Relaxed crystal structures

CuInAlTe4 (P4/nmm), relaxed in r2SCAN+rVV10:
{"group": "P4/nmm", "origin": 2, "cell": {"a": 4.28, "c": 20.592}, "sites": [["Cu", "2a", 0.75, 0.25, 0], ["In", "2c", 0.25, 0.25, 0.3451], ["Al", "2c", 0.25, 0.25, 0.8004], ["Te", "2c", 0.25, 0.25, 0.2003], ["Te", "2c", 0.25, 0.25, 0.496], ["Te", "2c", 0.25, 0.25, 0.666], ["Te", "2c", 0.25, 0.25, 0.9299]]}

CuInAlTe4 (P-3m1), relaxed in r2SCAN+rVV10:
{"group": "P-3m1", "cell": {"a": 4.259, "c": 26.661}, "sites": [["Te", "2c", 0, 0, 0.0523], ["Cu", "2d", "1/3", "2/3", 0.0757], ["Te", "2d", "1/3", "2/3", 0.1719], ["In", "2d", "2/3", "1/3", 0.2297], ["Te", "2c", 0, 0, 0.2969], ["Al", "2c", 0, 0, 0.3922], ["Te", "2d", "1/3", "2/3", 0.4354]]}

CuInAlTe4 (I-4), relaxed in r2SCAN+rVV10:
{"group": "I-4", "cell": {"a": 6.014, "c": 11.841}, "sites": [["Cu", "2a", 0, 0, 0], ["In", "2b", 0, 0, 0.5], ["Al", "2c", 0, 0.5, 0.25], ["Te", "8g", 0.2481, 0.2159, 0.1364]]}

CuInAlTe4 (P2221), relaxed in r2SCAN+rVV10:
{"group": "P222_1", "cell": {"a": 6.041, "b": 47.801, "c": 6.094}, "sites": [["Cu", "2c", 0, 0.3532, 0.25], ["Cu", "2c", 0, 0.5852, 0.25], ["Cu", "2d", 0.5, 0.032, 0.25], ["Cu", "2d", 0.5, 0.2908, 0.25], ["In", "2c", 0, 0.2315, 0.25], ["In", "2c", 0, 0.8389, 0.25], ["In", "2d", 0.5, 0.161, 0.25], ["In", "2d", 0.5, 0.9094, 0.25], ["Al", "2c", 0, 0.7087, 0.25], ["Al", "2c", 0, 0.9696, 0.25], ["Al", "2d", 0.5, 0.4156, 0.25], ["Al", "2d", 0.5, 0.6469, 0.25], ["Te", "2a", 0.7349, 0, 0], ["Te", "2c", 0, 0.4775, 0.25], ["Te", "4e", 0.2208, 0.1238, 0.4705], ["Te", "4e", 0.2228, 0.0619, 0.0289], ["Te", "4e", 0.2417, 0.384, 0.4982], ["Te", "4e", 0.2491, 0.3222, 0.0102], ["Te", "4e", 0.2626, 0.4457, 0.9731], ["Te", "4e", 0.2803, 0.1983, 0.9714], ["Te", "4e", 0.2807, 0.2602, 0.5246]]}

CuInAlTe4 (C2221), relaxed in r2SCAN+rVV10:
{"group": "C222_1", "cell": {"a": 6.062, "b": 95.954, "c": 6.049}, "sites": [["Cu", "4b", 0, 0.0154, 0.25], ["Cu", "4b", 0, 0.423, 0.25], ["Cu", "4b", 0, 0.5461, 0.25], ["Cu", "4b", 0, 0.8905, 0.25], ["In", "4b", 0, 0.3599, 0.25], ["In", "4b", 0, 0.6093, 0.25], ["In", "4b", 0, 0.6754, 0.25], ["In", "4b", 0, 0.8247, 0.25], ["Al", "4b", 0, 0.0775, 0.25], ["Al", "4b", 0, 0.4845, 0.25], ["Al", "4b", 0, 0.75, 0.25], ["Al", "4b", 0, 0.9535, 0.25], ["Te", "4a", 0.2416, 0, 0], ["Te", "4b", 0, 0.2134, 0.25], ["Te", "8c", 0.2044, 0.126, 0.0143], ["Te", "8c", 0.2218, 0.1567, 0.4698], ["Te", "8c", 0.222, 0.3061, 0.4708], ["Te", "8c", 0.2277, 0.2662, 0.4775], ["Te", "8c", 0.2405, 0.0926, 0.5238], ["Te", "8c", 0.2405, 0.4382, 0.5036], ["Te", "8c", 0.2491, 0.0309, 0.4922]]}

CuInAlTe4 (Pmma), relaxed in r2SCAN+rVV10:
{"group": "Pmma", "cell": {"a": 66.875, "b": 4.264, "c": 6.118}, "sites": [["Te", "2b", 0, 0.5, 0], ["Te", "4i", 0.0234, 0, 0.2401], ["Al", "4i", 0.0529, 0, -0.0396], ["Te", "4j", 0.0527, 0.5, 0.7025], ["Cu", "4j", 0.0842, 0.5, 0.4707], ["Te", "4i", 0.0849, 0, 0.2328], ["Al", "4i", 0.1148, 0, -0.0343], ["Te", "4j", 0.1165, 0.5, 0.7079], ["Cu", "4j", 0.1471, 0.5, 0.4621], ["Te", "4i", 0.1466, 0, 0.2351], ["In", "4i", 0.1808, 0, -0.0173], ["Te", "4j", 0.1801, 0.5, 0.6782], ["In", "4j", 0.2187, 0.5, 0.4718], ["Te", "4i", 0.2195, 0, 0.1639], ["Te", "2f", 0.25, 0.5, 0.7615]]}

CuInAlTe4 (P21), relaxed in r2SCAN+rVV10:
{"group": "P2_1", "cell": {"a": 6.078, "b": 6.063, "c": 46.961, "beta": 90.77}, "sites": [["Cu", "2a", 0.0032, 0.2498, 0.0315], ["Cu", "2a", 0.5097, 0.2497, 0.094], ["Cu", "2a", 0.5158, 0.7495, 0.1568], ["Cu", "2a", 0.0227, 0.75, 0.2231], ["In", "2a", 0.5236, 0.2497, 0.2227], ["In", "2a", 0.5284, 0.7491, 0.2855], ["In", "2a", 0.5407, 0.2413, 0.3574], ["In", "2a", 0.0266, 0.7531, 0.357], ["Al", "2a", 0.5032, 0.7498, 0.0315], ["Al", "2a", 0.0097, 0.7498, 0.0948], ["Al", "2a", 0.0163, 0.2498, 0.158], ["Al", "2a", 0.7417, 0.4493, 0.5], ["Te", "2a", 0.2417, -0.0002, 0], ["Te", "2a", 0.2556, 0.4921, 0.0629], ["Te", "2a", 0.7574, 0.0074, 0.0629], ["Te", "2a", 0.7536, 0.4962, 0.1259], ["Te", "2a", 0.2723, 0.0033, 0.1258], ["Te", "2a", 0.2599, 0.5232, 0.1887], ["Te", "2a", 0.7788, 0.976, 0.1886], ["Te", "2a", 0.2315, 0.0137, 0.2567], ["Te", "2a", 0.8217, 0.4862, 0.2568], ["Te", "2a", 0.2574, 0.4725, 0.3203], ["Te", "2a", 0.8139, 0.0335, 0.3182], ["Te", "2a", 0.761, 0.5263, 0.3952], ["Te", "2a", 0.3166, 0.9671, 0.3949], ["Te", "2a", 0.1439, 0.3452, 0.4303], ["Te", "2a", 0.976, 0.7177, 0.4677], ["Te", "2a", 0.5251, 0.169, 0.4662]]}

CuInAlTe4 (P-1), relaxed in r2SCAN+rVV10:
{"group": "P-1", "cell": {"a": 6.11, "b": 6.105, "c": 46.449, "alpha": 88.86, "beta": 91.14, "gamma": 90.3}, "sites": [["Te", "1a", 0, 0, 0], ["Te", "1e", 0.5, 0.5, 0], ["Te", "2i", 0.1635, 0.3389, 0.0422], ["Te", "2i", 0.6795, 0.8184, 0.0429], ["Cu", "2i", 0.9251, 0.5774, 0.0748], ["Al", "2i", 0.4231, 0.0768, 0.072], ["Te", "2i", 0.1956, 0.8033, 0.1051], ["Te", "2i", 0.6879, 0.3153, 0.105], ["Cu", "2i", 0.4469, 0.5538, 0.1364], ["Al", "2i", 0.9447, 0.0531, 0.1365], ["Te", "2i", 0.6915, 0.7968, 0.1683], ["Te", "2i", 0.2074, 0.3029, 0.168], ["Cu", "2i", 0.4539, 0.0458, 0.1991], ["Al", "2i", 0.9549, 0.5448, 0.2003], ["Te", "2i", 0.2, 0.8134, 0.2311], ["Te", "2i", 0.7186, 0.2672, 0.2311], ["Cu", "2i", 0.9645, 0.0351, 0.2656], ["In", "2i", 0.4647, 0.5354, 0.2652], ["Te", "2i", 0.1757, 0.293, 0.2996], ["Te", "2i", 0.7638, 0.7672, 0.2996], ["In", "2i", 0.474, 0.0259, 0.3281], ["Te", "2i", 0.2023, 0.7421, 0.3625], ["Te", "2i", 0.7561, 0.2993, 0.3625], ["In", "2i", 0.485, 0.5149, 0.4007], ["In", "2i", 0.9849, 0.015, 0.4004], ["Te", "2i", 0.7226, 0.7784, 0.4391], ["Te", "2i", 0.2589, 0.24, 0.4391], ["Al", "2i", 0.9951, 0.5049, 0.468], ["Te", "2i", 0.2439, 0.7435, 0.5]]}

CuInAlTe4 (P1), relaxed in r2SCAN+rVV10:
{"group": "P1", "cell": {"a": 5.929, "b": 6.231, "c": 23.471, "alpha": 90.05, "beta": 95.8, "gamma": 89.97}, "sites": [["Cu", "1a", 0.014, 0.997, 0.0628], ["Al", "1a", 0.5036, 0.5021, 0.0595], ["Cu", "1a", 0.0362, 0.5275, 0.191], ["Al", "1a", 0.5335, 1.0224, 0.1859], ["In", "1a", 0.0827, 1.0256, 0.3101], ["In", "1a", 0.1411, 0.5261, 0.4536], ["In", "1a", 0.6408, 1.0259, 0.4549], ["In", "1a", 0.6992, 0.5257, 0.5986], ["Cu", "1a", 0.2468, 0.527, 0.7197], ["Al", "1a", 0.7467, 1.0282, 0.7202], ["Cu", "1a", 0.7701, 0.4917, 0.8461], ["Al", "1a", 0.2787, 1.0051, 0.8486], ["Te", "1a", 0.3025, 0.8262, 0.0031], ["Te", "1a", 0.797, 0.2961, 0.0029], ["Te", "1a", 0.2454, 0.2803, 0.1248], ["Te", "1a", 0.7732, 0.7706, 0.1244], ["Te", "1a", 0.3387, 0.7491, 0.2515], ["Te", "1a", 0.7808, 0.3001, 0.2506], ["Te", "1a", 0.3918, 0.3023, 0.3779], ["Te", "1a", 0.8289, 0.749, 0.3781], ["Te", "1a", 0.3893, 0.8015, 0.5305], ["Te", "1a", 0.9542, 0.2503, 0.5303], ["Te", "1a", 0.4382, 0.2533, 0.6568], ["Te", "1a", 1.0046, 0.7997, 0.6572], ["Te", "1a", 0.5258, 0.7672, 0.784], ["Te", "1a", 1.0227, 0.284, 0.7834], ["Te", "1a", 0.478, 0.3303, 0.9061], ["Te", "1a", 0.9879, 0.7942, 0.9046]]}

CuAlTe4 (P21/c), no spin, relaxed in r2SCAN+rVV10:
{"group": "P2_1/c", "cell": {"a": 6.08, "b": 6.047, "c": 19.751, "beta": 95.18}, "sites": [["Cu", "4e", 0.0358, 0.0843, 0.3229], ["Al", "4e", 0.4639, 0.087, 0.1726], ["Te", "2a", 0, 0, 0], ["Te", "2d", 0.5, 0, 0.5], ["Te", "4e", 0.1865, 0.1583, 0.6003], ["Te", "4e", 0.2434, 0.6778, 0.7496], ["Te", "4e", 0.2938, 0.1728, 0.8981]]}

Cu4In3Al3Te11 (C2221), no spin, relaxed in r2SCAN+rVV10:
{"group": "C222_1", "cell": {"a": 6.095, "b": 66.904, "c": 6.082}, "sites": [["Cu", "4b", 0, 0.022, 0.25], ["Cu", "4b", 0, 0.3903, 0.25], ["Cu", "4b", 0, 0.5657, 0.25], ["Cu", "4b", 0, 0.8439, 0.25], ["In", "4b", 0, 0.3004, 0.25], ["In", "4b", 0, 0.6558, 0.25], ["In", "4b", 0, 0.7502, 0.25], ["Al", "4b", 0, 0.1105, 0.25], ["Al", "4b", 0, 0.478, 0.25], ["Al", "4b", 0, 0.9337, 0.25], ["Te", "4a", 0.2419, 0, 0], ["Te", "8c", 0.2053, 0.1796, 0.0136], ["Te", "8c", 0.2229, 0.2234, 0.4701], ["Te", "8c", 0.2404, 0.1319, 0.5234], ["Te", "8c", 0.2407, 0.412, 0.5035], ["Te", "8c", 0.249, 0.044, 0.4926]]}

CuInAlTe4 (P21/m), relaxed in r2SCAN+rVV10:
{"group": "P2_1/m", "cell": {"a": 6.979, "b": 8.661, "c": 14.142, "beta": 99.72}, "sites": [["Cu", "4f", 0.0482, -0.0001, 0.1613], ["In", "2e", 0.1499, 0.25, 0.4117], ["In", "2e", 0.5004, 0.25, -0.0002], ["Al", "4f", 0.4147, 0.504, 0.6912], ["Te", "2e", 0.1394, 0.25, 0.0852], ["Te", "2e", 0.2237, 0.25, 0.6171], ["Te", "2e", 0.7324, 0.25, 0.4091], ["Te", "2e", 0.8657, 0.25, 0.9182], ["Te", "4f", 0.2266, 0.5306, 0.3336], ["Te", "4f", 0.3272, 0.5008, 0.8638]]}
